Relaxed structures: P4/nmm SrHCl(001) on Fm-3m SrS(100)

1 cell of SrHCl(001) on 1 of SrS(100), with [010] along [011]; the film is strained by +4.3% and +4.3% in the plane and −4.3% along its normal. The learned potential PET-MAD placed the film on the substrate, for up to three pairs of terminations. DFT then relaxed up to 6 Å on each side of the interface, with the rest of the substrate held and the rest of the film rigid, and the same atoms of each slab alone.

The interface (6 Cl, 6 H, 6 S and 12 Sr atoms), relaxed in r2SCAN+rVV10:
30
Lattice="4.2603 0 0 0 4.2603 0 0 0 50.4" pbc="T T F"
S 0.004 0.003 7.442
Sr 2.134 2.133 7.488
Sr 0.005 0.004 10.43
S 2.133 2.134 10.445
S 0 0 13.452
Sr 2.13 2.13 13.452
Sr 0 0 16.464
S 2.13 2.13 16.464
S 4.257 0.001 19.445
Sr 2.127 2.131 19.488
Sr 4.255 0.001 22.405
S 2.125 2.132 22.542
Cl 4.253 0.003 25.231
Sr 2.122 2.134 26.034
H 2.122 0.004 27.378
H 4.252 2.134 27.378
Sr 4.252 0.004 28.711
Cl 2.122 2.134 29.689
Cl 4.25 0.002 31.713
Sr 2.12 2.133 32.694
H 2.119 0.004 34.024
H 4.252 2.132 34.022
Sr 4.251 0.003 35.353
Cl 2.122 2.134 36.334
Cl 4.25 0.002 38.358
Sr 2.109 2.134 39.352
H 2.112 0.006 40.665
H 4.244 2.133 40.665
Sr 4.245 0.005 41.982
Cl 2.113 2.14 43.024

The strained slab of P4/nmm SrHCl(001) alone (6 Cl, 6 H and 6 Sr atoms), relaxed in r2SCAN+rVV10:
18
Lattice="4.2603 0 0 0 4.2603 0 0 0 32" pbc="T T F"
Cl 4.248 0.003 7.004
Sr 2.122 2.135 8.045
H 2.119 0.003 9.361
H 4.248 2.135 9.36
Sr 4.249 0.006 10.671
Cl 2.115 2.137 11.661
Cl 4.244 0.005 13.685
Sr 2.114 2.136 14.665
H 2.113 0.007 15.996
H 4.246 2.135 15.994
Sr 4.245 0.006 17.325
Cl 2.115 2.137 18.305
Cl 4.244 0.005 20.329
Sr 2.103 2.137 21.323
H 2.106 0.009 22.636
H 4.237 2.137 22.636
Sr 4.238 0.009 23.953
Cl 2.107 2.144 24.996
